Relaxed point defects in SrNb2Se4 (P212121)

Each is one defect in a periodic cell, named by the atoms that it adds and removes. Nearby atoms may have rearranged, and its site needn't be the most stable one. Unless it was free, the lattice is the bulk crystal's, which may come from another functional.

Nb in place of one Sr atom (Nb33Se64Sr15, charge +1, atomic moments summing to 1.7 μB), loosely relaxed in r2SCAN+rVV10:
112
Lattice="-14.0728 0 0 -7.0364 12.2168 0 0 0 -15.4773" pbc="T T T"
Sr -11.402 0.4 -15.473
Sr -14.957 2.685 -15.429
Sr -14.955 8.77 -15.424
Sr -7.922 8.787 -15.433
Se -6.237 1.553 -13.355
Se -7.931 4.501 -13.408
Se -13.19 1.52 -13.275
Se -9.606 1.534 -13.328
Se -2.644 1.505 -13.265
Se -11.436 4.508 -13.274
Se -4.377 4.508 -13.281
Se -16.707 7.607 -13.253
Se -13.195 7.623 -13.264
Se -9.686 7.608 -13.283
Se -6.147 7.622 -13.297
Se -18.453 10.618 -13.276
Se -11.433 10.621 -13.276
Se -14.962 10.743 -13.259
Se -7.924 10.757 -13.266
Se -14.959 4.646 -13.247
Nb -6.179 3.557 -11.673
Nb -7.91 6.569 -11.676
Nb -11.423 0.49 -11.645
Nb -7.909 0.515 -11.619
Nb -4.436 0.494 -11.649
Nb -0.875 0.51 -11.599
Nb -9.66 3.529 -11.644
Nb -2.635 3.539 -11.607
Nb -13.203 3.564 -11.625
Nb -14.944 6.619 -11.582
Nb -11.442 6.585 -11.624
Nb -4.412 6.582 -11.629
Nb -16.703 9.647 -11.604
Nb -9.663 9.648 -11.622
Nb -13.207 9.676 -11.627
Nb -6.172 9.671 -11.642
Se -9.679 1.466 -9.982
Se -2.669 1.455 -9.969
Se -13.168 1.572 -9.977
Se -6.156 1.593 -9.997
Se -11.419 4.55 -9.969
Se -4.415 4.547 -9.974
Se -7.915 4.564 -9.998
Se -16.735 7.567 -9.951
Se -9.65 7.552 -9.994
Se -13.17 7.695 -9.958
Se -6.18 7.665 -10.009
Se -18.476 10.672 -9.972
Se -11.431 10.679 -9.977
Se -7.917 10.675 -9.954
Se -14.954 4.567 -9.94
Se -14.951 10.69 -9.947
Sr -13.18 5.722 -7.777
Sr -6.165 5.735 -7.783
Sr -20.232 11.841 -7.769
Sr -13.182 11.871 -7.78
Sr -9.652 3.419 -7.733
Sr -2.644 3.425 -7.726
Sr -16.702 9.543 -7.722
Sr -9.687 9.51 -7.729
Se -9.646 1.495 -5.459
Se -2.643 1.478 -5.49
Se -13.184 1.59 -5.498
Se -6.178 1.597 -5.472
Se -14.952 4.596 -5.514
Se -11.417 4.579 -5.51
Se -7.916 4.603 -5.47
Se -4.41 4.583 -5.512
Se -16.705 7.584 -5.508
Se -9.664 7.568 -5.487
Se -13.2 7.698 -5.517
Se -6.165 7.684 -5.499
Se -18.454 10.713 -5.51
Se -14.953 10.733 -5.5
Se -11.442 10.706 -5.513
Se -7.92 10.708 -5.513
Nb -13.178 5.618 -3.867
Nb -18.454 8.656 -3.871
Nb -14.958 8.683 -3.856
Nb -11.426 8.654 -3.872
Nb -20.215 11.729 -3.858
Nb -14.957 2.566 -3.85
Nb -11.409 2.553 -3.841
Nb -7.918 2.588 -3.8
Nb -4.395 2.553 -3.845
Nb -16.719 5.595 -3.847
Nb -9.686 5.583 -3.809
Nb -6.138 5.609 -3.828
Nb -7.922 8.677 -3.847
Nb -16.699 11.719 -3.812
Nb -13.196 11.736 -3.835
Nb -9.683 11.704 -3.839
Se -13.194 1.543 -2.2
Se -2.634 1.529 -2.189
Se -11.461 4.529 -2.198
Se -4.385 4.529 -2.198
Se -14.943 4.645 -2.211
Se -16.706 7.643 -2.202
Se -13.195 7.656 -2.216
Se -9.679 7.655 -2.192
Se -6.15 7.671 -2.204
Se -18.477 10.639 -2.206
Se -11.441 10.635 -2.207
Se -14.941 10.742 -2.185
Se -7.906 10.754 -2.202
Se -9.634 1.566 -2.119
Se -6.181 1.572 -2.141
Se -7.905 4.648 -2.112
Nb -7.896 2.674 -0.394
Sr -4.429 0.395 0
Sr -11.438 6.484 -0.01
Sr -4.397 6.489 -0.013

Nb in place of one Sr atom (Nb33Se64Sr15, charge -1, atomic moments summing to 3.2 μB), relaxed in r2SCAN+rVV10:
112
Lattice="-14.0728 0 0 -7.0364 12.2168 0 0 0 -15.4773" pbc="T T T"
Nb -7.047 3.124 -15.467
Sr -14.951 2.646 -15.449
Sr -14.975 8.789 -15.442
Sr -7.921 8.785 -15.449
Se -13.188 1.511 -13.274
Se -2.666 1.506 -13.274
Se -6.266 1.553 -13.293
Se -11.44 4.497 -13.253
Se -7.96 4.536 -13.304
Se -4.405 4.5 -13.252
Se -14.979 4.629 -13.258
Se -16.736 7.602 -13.268
Se -13.21 7.619 -13.281
Se -9.695 7.603 -13.281
Se -6.163 7.619 -13.291
Se -18.473 10.642 -13.275
Se -11.455 10.637 -13.287
Se -14.988 10.756 -13.251
Se -7.942 10.752 -13.27
Se -9.655 1.526 -13.236
Nb -11.446 0.488 -11.606
Nb -7.944 0.513 -11.573
Nb -4.447 0.502 -11.638
Nb -0.892 0.51 -11.605
Nb -9.688 3.521 -11.585
Nb -2.647 3.533 -11.598
Nb -13.224 3.559 -11.619
Nb -6.189 3.565 -11.611
Nb -14.965 6.616 -11.597
Nb -11.462 6.587 -11.622
Nb -7.918 6.589 -11.639
Nb -4.429 6.584 -11.616
Nb -16.726 9.643 -11.607
Nb -9.687 9.65 -11.625
Nb -13.223 9.673 -11.635
Nb -6.186 9.674 -11.64
Se -2.679 1.451 -9.963
Se -13.209 1.576 -9.961
Se -6.166 1.582 -9.958
Se -16.744 7.568 -9.952
Se -9.684 7.566 -9.983
Se -13.196 7.691 -9.968
Se -6.184 7.681 -9.988
Se -18.493 10.654 -9.959
Se -11.449 10.673 -9.979
Se -7.939 10.676 -9.957
Se -9.707 1.457 -9.916
Se -14.969 4.574 -9.94
Se -11.457 4.561 -9.948
Se -7.934 4.583 -9.949
Se -4.409 4.554 -9.948
Se -14.969 10.665 -9.94
Sr -13.199 5.736 -7.761
Sr -6.15 5.743 -7.77
Sr -20.238 11.829 -7.769
Sr -13.198 11.826 -7.771
Sr -9.673 3.448 -7.706
Sr -2.635 3.412 -7.712
Sr -16.713 9.54 -7.709
Sr -9.691 9.514 -7.716
Se -9.669 1.455 -5.552
Se -2.618 1.454 -5.518
Se -13.197 1.581 -5.527
Se -6.153 1.581 -5.54
Se -14.942 4.59 -5.521
Se -11.424 4.591 -5.523
Se -7.912 4.62 -5.525
Se -4.39 4.588 -5.545
Se -16.696 7.58 -5.513
Se -9.668 7.564 -5.493
Se -13.195 7.697 -5.511
Se -6.161 7.695 -5.514
Se -18.469 10.691 -5.531
Se -14.945 10.707 -5.51
Se -11.441 10.69 -5.52
Se -7.922 10.694 -5.523
Nb -11.403 2.524 -3.89
Nb -4.38 2.537 -3.896
Nb -14.951 2.555 -3.859
Nb -7.928 2.564 -3.91
Nb -16.706 5.592 -3.863
Nb -13.177 5.615 -3.867
Nb -6.137 5.608 -3.87
Nb -11.421 8.648 -3.863
Nb -18.453 8.651 -3.874
Nb -14.958 8.671 -3.851
Nb -7.922 8.667 -3.853
Nb -20.217 11.721 -3.876
Nb -16.717 11.717 -3.855
Nb -13.184 11.742 -3.858
Nb -9.668 5.574 -3.825
Nb -9.682 11.695 -3.849
Se -13.172 1.534 -2.214
Se -2.643 1.524 -2.202
Se -9.62 1.561 -2.225
Se -6.194 1.622 -2.213
Se -11.443 4.498 -2.221
Se -4.384 4.509 -2.243
Se -14.939 4.633 -2.209
Se -7.87 4.572 -2.178
Se -16.714 7.629 -2.193
Se -9.669 7.63 -2.187
Se -6.153 7.649 -2.213
Se -13.193 7.651 -2.201
Se -18.475 10.648 -2.211
Se -11.443 10.644 -2.205
Se -7.903 10.749 -2.211
Se -14.949 10.759 -2.204
Sr -4.508 0.443 -0.03
Sr -11.286 0.462 -0.029
Sr -11.434 6.442 -0.027
Sr -4.447 6.412 -0.031

Nb in place of one Sr atom (Nb33Se64Sr15, charge -3, atomic moments summing to 2 μB), loosely relaxed in r2SCAN+rVV10:
112
Lattice="-14.0728 0 0 -7.0364 12.2168 0 0 0 -15.4773" pbc="T T T"
Sr -14.964 2.65 -15.456
Sr -14.987 8.791 -15.451
Sr -7.912 8.784 -15.451
Nb -9.302 3.679 -15.286
Se -11.381 4.521 -13.354
Se -13.153 1.518 -13.312
Se -9.555 1.524 -13.336
Se -2.632 1.506 -13.268
Se -6.157 1.56 -13.253
Se -14.933 4.641 -13.279
Se -7.807 4.611 -13.291
Se -16.689 7.599 -13.265
Se -13.176 7.639 -13.29
Se -9.648 7.622 -13.284
Se -6.122 7.639 -13.279
Se -18.419 10.625 -13.293
Se -11.397 10.651 -13.278
Se -14.917 10.759 -13.258
Se -7.89 10.758 -13.269
Se -4.347 4.509 -13.241
Nb -11.378 0.505 -11.667
Nb -9.607 3.547 -11.651
Nb -13.161 3.566 -11.661
Nb -7.864 0.528 -11.595
Nb -4.396 0.503 -11.61
Nb -0.83 0.521 -11.612
Nb -2.583 3.543 -11.595
Nb -6.125 3.552 -11.6
Nb -14.905 6.609 -11.6
Nb -11.41 6.594 -11.648
Nb -7.886 6.619 -11.618
Nb -4.384 6.599 -11.608
Nb -16.674 9.651 -11.612
Nb -13.167 9.674 -11.628
Nb -9.636 9.653 -11.617
Nb -6.13 9.686 -11.632
Se -9.653 1.49 -9.987
Se -13.118 1.585 -9.991
Se -11.392 4.556 -9.997
Se -7.899 4.58 -9.951
Se -16.682 7.573 -9.953
Se -9.659 7.567 -9.971
Se -13.139 7.685 -9.969
Se -6.131 7.703 -9.959
Se -18.431 10.695 -9.97
Se -11.4 10.666 -9.955
Se -7.889 10.685 -9.951
Se -2.605 1.463 -9.949
Se -6.12 1.585 -9.921
Se -14.901 4.559 -9.941
Se -4.357 4.569 -9.931
Se -14.926 10.677 -9.941
Sr -13.172 5.721 -7.765
Sr -6.168 5.73 -7.758
Sr -20.224 11.842 -7.771
Sr -13.179 11.794 -7.758
Sr -9.663 3.428 -7.71
Sr -2.615 3.434 -7.695
Sr -16.695 9.533 -7.706
Sr -9.645 9.509 -7.705
Se -9.705 1.445 -5.534
Se -2.65 1.449 -5.514
Se -13.225 1.58 -5.528
Se -6.188 1.572 -5.55
Se -14.964 4.594 -5.518
Se -11.443 4.574 -5.527
Se -7.933 4.593 -5.502
Se -4.433 4.568 -5.519
Se -9.679 7.549 -5.502
Se -16.733 7.552 -5.521
Se -13.222 7.691 -5.524
Se -6.189 7.656 -5.491
Se -18.49 10.669 -5.537
Se -14.974 10.705 -5.515
Se -11.443 10.67 -5.532
Se -7.923 10.693 -5.525
Nb -11.443 2.52 -3.881
Nb -7.951 2.54 -3.877
Nb -4.423 2.508 -3.878
Nb -14.975 2.55 -3.853
Nb -13.199 5.61 -3.87
Nb -18.482 8.625 -3.866
Nb -11.439 8.633 -3.869
Nb -14.991 8.657 -3.861
Nb -20.235 11.716 -3.875
Nb -13.196 11.731 -3.875
Nb -16.74 5.575 -3.846
Nb -9.696 5.564 -3.826
Nb -6.188 5.576 -3.817
Nb -7.94 8.66 -3.847
Nb -16.755 11.707 -3.841
Nb -9.697 11.684 -3.85
Se -13.202 1.523 -2.204
Se -2.665 1.508 -2.192
Se -9.664 1.576 -2.183
Se -6.229 1.551 -2.228
Se -11.469 4.493 -2.189
Se -4.416 4.479 -2.205
Se -14.96 4.63 -2.204
Se -16.73 7.619 -2.186
Se -9.675 7.625 -2.193
Se -6.176 7.628 -2.186
Se -13.229 7.65 -2.214
Se -18.507 10.612 -2.209
Se -11.464 10.629 -2.2
Se -14.965 10.747 -2.214
Se -7.918 10.744 -2.207
Se -7.977 4.522 -2.113
Sr -11.437 6.548 -0.058
Sr -11.342 0.397 -0.048
Sr -4.543 0.463 -0.036
Sr -4.409 6.436 -0.024

Nb in place of one Sr atom (Nb33Se64Sr15, charge -2, atomic moments summing to 3.8 μB), loosely relaxed in r2SCAN+rVV10:
112
Lattice="-14.0728 0 0 -7.0364 12.2168 0 0 0 -15.4773" pbc="T T T"
Sr -14.933 2.642 -15.454
Sr -14.967 8.803 -15.453
Sr -7.923 8.765 -15.447
Nb -9.471 3.639 -15.011
Se -11.421 4.525 -13.351
Se -13.154 1.517 -13.294
Se -9.559 1.509 -13.313
Se -2.633 1.507 -13.265
Se -14.937 4.635 -13.269
Se -7.779 4.633 -13.305
Se -16.69 7.61 -13.266
Se -13.173 7.647 -13.282
Se -9.649 7.612 -13.27
Se -6.121 7.646 -13.273
Se -18.422 10.645 -13.283
Se -11.403 10.658 -13.272
Se -14.918 10.767 -13.251
Se -7.894 10.752 -13.266
Se -6.162 1.569 -13.241
Se -4.351 4.513 -13.237
Nb -9.607 3.563 -11.661
Nb -11.393 0.513 -11.644
Nb -7.854 0.529 -11.572
Nb -4.398 0.509 -11.603
Nb -0.84 0.518 -11.605
Nb -2.593 3.542 -11.593
Nb -13.173 3.56 -11.641
Nb -6.119 3.567 -11.586
Nb -14.91 6.619 -11.601
Nb -11.415 6.601 -11.631
Nb -7.875 6.625 -11.604
Nb -4.378 6.604 -11.607
Nb -16.673 9.66 -11.613
Nb -13.172 9.684 -11.622
Nb -9.641 9.658 -11.613
Nb -6.131 9.693 -11.628
Se -9.651 1.505 -9.981
Se -13.137 1.584 -9.976
Se -11.388 4.556 -9.998
Se -16.682 7.582 -9.959
Se -9.658 7.575 -9.962
Se -13.147 7.69 -9.967
Se -6.119 7.708 -9.957
Se -18.432 10.698 -9.968
Se -11.401 10.673 -9.957
Se -7.892 10.688 -9.951
Se -2.608 1.466 -9.947
Se -6.11 1.596 -9.911
Se -14.912 4.57 -9.942
Se -7.901 4.585 -9.95
Se -4.348 4.581 -9.931
Se -14.932 10.677 -9.936
Sr -13.163 5.718 -7.777
Sr -6.15 5.725 -7.769
Sr -20.219 11.837 -7.776
Sr -13.179 11.803 -7.77
Sr -9.659 3.431 -7.709
Sr -2.63 3.426 -7.695
Sr -16.704 9.529 -7.71
Sr -9.658 9.52 -7.714
Se -9.696 1.435 -5.56
Se -6.175 1.57 -5.56
Se -2.645 1.447 -5.519
Se -13.222 1.571 -5.533
Se -14.962 4.591 -5.52
Se -11.445 4.572 -5.54
Se -7.926 4.595 -5.52
Se -4.431 4.566 -5.511
Se -16.735 7.551 -5.516
Se -9.679 7.555 -5.511
Se -6.181 7.642 -5.489
Se -13.217 7.677 -5.527
Se -18.491 10.658 -5.538
Se -14.966 10.694 -5.529
Se -11.44 10.67 -5.537
Se -7.919 10.685 -5.528
Nb -14.975 2.545 -3.863
Nb -11.424 2.518 -3.9
Nb -7.949 2.538 -3.904
Nb -4.415 2.502 -3.883
Nb -13.191 5.599 -3.876
Nb -18.476 8.623 -3.868
Nb -11.437 8.635 -3.879
Nb -14.986 8.655 -3.871
Nb -7.934 8.653 -3.857
Nb -20.229 11.706 -3.881
Nb -16.743 11.696 -3.867
Nb -13.19 11.726 -3.887
Nb -9.691 11.679 -3.858
Nb -16.739 5.572 -3.847
Nb -9.69 5.559 -3.845
Nb -6.194 5.564 -3.821
Se -13.19 1.525 -2.226
Se -6.227 1.548 -2.249
Se -2.658 1.502 -2.197
Se -9.648 1.555 -2.227
Se -11.445 4.488 -2.213
Se -4.42 4.475 -2.21
Se -14.955 4.621 -2.21
Se -16.725 7.62 -2.192
Se -13.222 7.648 -2.225
Se -9.678 7.621 -2.211
Se -6.178 7.625 -2.196
Se -18.493 10.625 -2.216
Se -11.457 10.634 -2.212
Se -14.958 10.746 -2.229
Se -7.915 10.734 -2.214
Se -7.996 4.512 -2.13
Sr -11.442 6.524 -0.064
Sr -11.314 0.447 -0.049
Sr -4.562 0.472 -0.032
Sr -4.422 6.43 -0.026

Nb in place of one Se atom (Nb33Se63Sr16, charge +1), relaxed in r2SCAN+rVV10:
112
Lattice="-14.0728 0 0 -7.0364 12.2168 0 0 0 -15.4773" pbc="T T T"
Sr -15 2.7 -15.473
Sr -7.927 8.796 -15.452
Sr -14.956 8.804 -15.448
Se -6.164 1.536 -13.277
Se -2.635 1.524 -13.271
Se -13.115 1.63 -13.295
Se -9.735 1.581 -13.278
Nb -11.398 3.874 -13.342
Se -4.396 4.522 -13.274
Se -16.716 7.62 -13.276
Se -13.191 7.584 -13.296
Se -9.689 7.567 -13.289
Se -6.159 7.631 -13.294
Se -11.428 10.624 -13.301
Se -18.463 10.651 -13.276
Se -14.971 10.783 -13.272
Se -7.912 10.787 -13.285
Se -14.857 4.64 -13.222
Se -8.058 4.632 -13.223
Nb -11.45 6.418 -11.699
Nb -13.203 9.672 -11.659
Nb -6.173 9.69 -11.652
Nb -11.446 0.495 -11.595
Nb -7.924 0.546 -11.592
Nb -4.41 0.487 -11.634
Nb -0.857 0.548 -11.606
Nb -6.2 3.58 -11.627
Nb -2.614 3.554 -11.608
Nb -14.952 6.641 -11.598
Nb -7.91 6.638 -11.604
Nb -4.416 6.605 -11.631
Nb -16.708 9.667 -11.625
Nb -9.668 9.653 -11.646
Nb -13.203 3.571 -11.462
Nb -9.661 3.506 -11.432
Se -2.648 1.47 -9.974
Se -6.145 1.593 -9.978
Se -4.403 4.564 -9.983
Se -16.736 7.602 -9.972
Se -9.723 7.556 -10.024
Se -13.144 7.657 -10.026
Se -6.15 7.716 -9.982
Se -18.481 10.655 -9.975
Se -14.937 10.683 -9.975
Se -11.434 10.657 -9.994
Se -7.928 10.696 -9.979
Se -9.693 1.394 -9.868
Se -13.187 1.536 -9.906
Se -15.022 4.649 -9.879
Se -7.871 4.639 -9.881
Se -11.422 4.563 -9.829
Sr -13.176 11.845 -7.774
Sr -2.651 3.417 -7.698
Sr -13.211 5.756 -7.736
Sr -6.095 5.776 -7.748
Sr -9.676 9.5 -7.738
Sr -16.689 9.554 -7.711
Sr -20.231 11.79 -7.731
Sr -9.634 3.439 -7.648
Se -9.67 1.468 -5.497
Se -2.623 1.463 -5.516
Se -13.197 1.59 -5.519
Se -6.166 1.598 -5.534
Se -14.95 4.602 -5.511
Se -11.437 4.587 -5.512
Se -7.9 4.624 -5.508
Se -4.392 4.592 -5.527
Se -16.701 7.577 -5.525
Se -9.664 7.571 -5.514
Se -13.202 7.707 -5.519
Se -6.165 7.713 -5.519
Se -18.461 10.695 -5.527
Se -14.949 10.725 -5.527
Se -11.426 10.695 -5.546
Se -7.925 10.707 -5.522
Nb -11.424 2.543 -3.863
Nb -4.382 2.541 -3.891
Nb -14.957 2.568 -3.86
Nb -7.918 2.577 -3.862
Nb -16.715 5.601 -3.852
Nb -13.177 5.625 -3.859
Nb -6.133 5.633 -3.867
Nb -18.452 8.648 -3.885
Nb -14.964 8.689 -3.871
Nb -11.418 8.657 -3.89
Nb -7.921 8.683 -3.863
Nb -20.218 11.729 -3.874
Nb -13.173 11.733 -3.885
Nb -9.684 11.701 -3.857
Nb -9.683 5.596 -3.839
Nb -16.713 11.707 -3.847
Se -13.204 1.546 -2.21
Se -9.658 1.538 -2.195
Se -6.15 1.55 -2.231
Se -2.64 1.532 -2.212
Se -11.441 4.516 -2.186
Se -4.399 4.519 -2.222
Se -14.944 4.655 -2.21
Se -7.895 4.659 -2.21
Se -16.702 7.649 -2.207
Se -13.204 7.68 -2.233
Se -9.666 7.655 -2.214
Se -6.155 7.67 -2.216
Se -18.477 10.622 -2.226
Se -11.443 10.634 -2.226
Se -14.932 10.761 -2.217
Se -7.908 10.758 -2.214
Sr -11.435 0.359 -0.075
Sr -11.452 6.586 -0.098
Sr -4.403 0.387 -0.045
Sr -7.871 2.698 0
Sr -4.398 6.491 -0.047

Nb in place of one Se atom (Nb33Se63Sr16, charge -1, atomic moments summing to 1.2 μB), loosely relaxed in r2SCAN+rVV10:
112
Lattice="-14.0728 0 0 -7.0364 12.2168 0 0 0 -15.4773" pbc="T T T"
Sr -14.919 2.716 -15.462
Sr -7.956 2.706 -15.457
Sr -14.915 8.79 -15.436
Sr -7.972 8.789 -15.429
Nb -11.508 3.785 -13.387
Se -2.629 1.534 -13.267
Se -13.166 1.565 -13.28
Se -9.754 1.582 -13.282
Se -6.171 1.553 -13.287
Se -4.38 4.533 -13.268
Se -16.704 7.625 -13.276
Se -13.166 7.584 -13.288
Se -9.711 7.556 -13.268
Se -6.17 7.644 -13.284
Se -11.428 10.635 -13.297
Se -18.469 10.654 -13.283
Se -14.97 10.792 -13.279
Se -7.927 10.787 -13.267
Se -14.856 4.644 -13.214
Se -8.001 4.645 -13.219
Nb -13.203 9.681 -11.656
Nb -11.458 0.49 -11.593
Nb -4.417 0.503 -11.635
Nb -0.879 0.541 -11.573
Nb -7.926 0.555 -11.593
Nb -6.176 3.589 -11.622
Nb -2.616 3.557 -11.593
Nb -11.46 6.467 -11.649
Nb -14.938 6.65 -11.588
Nb -7.915 6.64 -11.588
Nb -4.414 6.618 -11.627
Nb -9.678 9.649 -11.632
Nb -16.709 9.675 -11.629
Nb -6.172 9.699 -11.64
Nb -9.642 3.533 -11.467
Nb -13.25 3.548 -11.447
Se -2.669 1.474 -9.953
Se -6.152 1.601 -9.972
Se -4.397 4.578 -9.971
Se -16.732 7.613 -9.974
Se -9.724 7.565 -9.985
Se -13.162 7.696 -9.983
Se -6.15 7.726 -9.972
Se -18.469 10.658 -9.966
Se -14.942 10.699 -9.975
Se -11.441 10.674 -9.991
Se -7.939 10.686 -9.959
Se -9.694 1.418 -9.89
Se -13.196 1.529 -9.878
Se -11.426 4.552 -9.87
Se -7.865 4.639 -9.871
Se -15.037 4.663 -9.848
Sr -13.189 5.755 -7.774
Sr -6.091 5.786 -7.762
Sr -13.178 11.845 -7.786
Sr -9.631 3.437 -7.691
Sr -2.653 3.424 -7.701
Sr -9.689 9.522 -7.739
Sr -16.671 9.554 -7.72
Sr -20.228 11.759 -7.75
Se -13.204 1.577 -5.55
Se -11.429 4.587 -5.56
Se -9.653 1.457 -5.529
Se -2.628 1.463 -5.514
Se -6.153 1.592 -5.53
Se -14.95 4.606 -5.532
Se -7.886 4.617 -5.528
Se -4.391 4.59 -5.524
Se -16.7 7.583 -5.52
Se -9.659 7.582 -5.523
Se -13.194 7.711 -5.532
Se -6.16 7.712 -5.508
Se -18.455 10.684 -5.532
Se -14.934 10.714 -5.524
Se -11.426 10.701 -5.536
Se -7.925 10.7 -5.518
Nb -11.419 2.537 -3.914
Nb -4.379 2.542 -3.881
Nb -14.952 2.568 -3.878
Nb -7.915 2.572 -3.877
Nb -16.711 5.602 -3.857
Nb -13.169 5.623 -3.897
Nb -9.676 5.594 -3.877
Nb -6.131 5.631 -3.867
Nb -18.449 8.652 -3.874
Nb -14.95 8.677 -3.866
Nb -11.415 8.654 -3.888
Nb -7.924 8.675 -3.856
Nb -20.212 11.725 -3.885
Nb -16.707 11.7 -3.861
Nb -13.171 11.734 -3.876
Nb -9.678 11.704 -3.85
Se -11.434 4.514 -2.275
Se -9.669 1.537 -2.226
Se -2.621 1.541 -2.205
Se -13.19 1.553 -2.245
Se -6.16 1.558 -2.221
Se -4.392 4.527 -2.216
Se -14.927 4.652 -2.23
Se -7.903 4.651 -2.224
Se -16.693 7.645 -2.199
Se -13.176 7.65 -2.225
Se -9.681 7.628 -2.209
Se -6.158 7.669 -2.205
Se -18.469 10.64 -2.22
Se -11.437 10.634 -2.218
Se -14.932 10.754 -2.216
Se -7.896 10.754 -2.211
Sr -11.456 0.433 -0.05
Sr -4.398 0.41 -0.033
Sr -11.434 6.39 -0.019
Sr -4.402 6.504 -0.028

Nb in place of one Se atom (Nb33Se63Sr16, charge -3), relaxed in r2SCAN+rVV10:
112
Lattice="-14.0728 0 0 -7.0364 12.2168 0 0 0 -15.4773" pbc="T T T"
Sr -14.88 2.726 -15.437
Sr -7.999 2.721 -15.43
Sr -11.442 6.12 -15.368
Sr -14.888 8.776 -15.433
Sr -8.011 8.767 -15.416
Se -13.18 1.611 -13.278
Se -9.688 1.56 -13.281
Se -6.142 1.574 -13.283
Se -2.654 1.555 -13.267
Se -4.401 4.559 -13.254
Se -15.091 4.7 -13.29
Se -7.836 4.692 -13.27
Se -13.197 7.539 -13.302
Se -9.691 7.511 -13.271
Se -16.735 7.674 -13.272
Se -6.161 7.682 -13.281
Se -11.425 10.61 -13.301
Se -18.471 10.681 -13.309
Se -14.953 10.786 -13.288
Se -7.94 10.788 -13.28
Nb -11.426 3.719 -12.939
Nb -11.467 6.491 -11.671
Nb -13.211 9.645 -11.668
Nb -11.445 0.501 -11.631
Nb -7.884 0.535 -11.588
Nb -4.412 0.484 -11.636
Nb -0.888 0.549 -11.591
Nb -6.134 3.622 -11.589
Nb -2.682 3.594 -11.57
Nb -15.01 6.636 -11.592
Nb -7.861 6.633 -11.574
Nb -4.427 6.647 -11.611
Nb -9.671 9.616 -11.636
Nb -16.72 9.717 -11.631
Nb -6.168 9.738 -11.643
Nb -9.323 3.512 -11.485
Nb -13.56 3.607 -11.515
Se -11.433 4.415 -10.129
Se -6.118 1.592 -9.961
Se -9.723 7.529 -9.976
Se -16.754 7.659 -9.97
Se -13.188 7.669 -9.992
Se -6.144 7.779 -9.955
Se -11.443 10.639 -10.002
Se -18.472 10.709 -9.962
Se -14.923 10.68 -9.974
Se -7.956 10.697 -9.968
Se -9.651 1.393 -9.893
Se -2.677 1.464 -9.95
Se -13.219 1.574 -9.92
Se -4.404 4.622 -9.922
Se -15.137 4.726 -9.775
Se -7.791 4.686 -9.78
Sr -13.104 5.678 -7.874
Sr -9.64 3.458 -7.775
Sr -9.689 9.504 -7.766
Sr -20.261 11.799 -7.787
Sr -13.172 11.838 -7.8
Sr -2.69 3.406 -7.694
Sr -6.051 5.86 -7.733
Sr -16.677 9.576 -7.729
Se -9.636 1.466 -5.562
Se -13.216 1.57 -5.561
Se -14.95 4.604 -5.556
Se -11.414 4.58 -5.594
Se -13.191 7.686 -5.57
Se -2.631 1.454 -5.506
Se -6.143 1.587 -5.533
Se -7.883 4.618 -5.539
Se -4.395 4.591 -5.51
Se -16.715 7.594 -5.517
Se -9.654 7.585 -5.525
Se -6.167 7.728 -5.472
Se -18.471 10.687 -5.54
Se -14.926 10.703 -5.533
Se -11.42 10.697 -5.542
Se -7.929 10.688 -5.515
Nb -11.413 2.531 -3.946
Nb -4.378 2.538 -3.868
Nb -14.953 2.571 -3.883
Nb -7.909 2.574 -3.885
Nb -16.705 5.603 -3.859
Nb -13.165 5.613 -3.925
Nb -9.677 5.588 -3.89
Nb -6.137 5.632 -3.856
Nb -11.424 8.64 -3.897
Nb -18.45 8.668 -3.854
Nb -14.938 8.658 -3.876
Nb -20.217 11.723 -3.885
Nb -16.706 11.702 -3.881
Nb -13.17 11.729 -3.878
Nb -7.943 8.67 -3.832
Nb -9.677 11.697 -3.841
Se -13.18 1.561 -2.255
Se -11.437 4.496 -2.312
Se -9.668 1.538 -2.246
Se -2.614 1.539 -2.193
Se -6.167 1.552 -2.211
Se -4.388 4.532 -2.207
Se -14.915 4.649 -2.235
Se -7.915 4.644 -2.222
Se -16.684 7.646 -2.194
Se -13.155 7.618 -2.223
Se -9.724 7.602 -2.189
Se -6.164 7.671 -2.183
Se -11.444 10.624 -2.218
Se -18.462 10.671 -2.208
Se -14.936 10.741 -2.228
Se -7.9 10.752 -2.195
Sr -4.398 0.404 -0.015
Sr -11.441 0.521 -0.021
Sr -4.399 6.512 -0.01
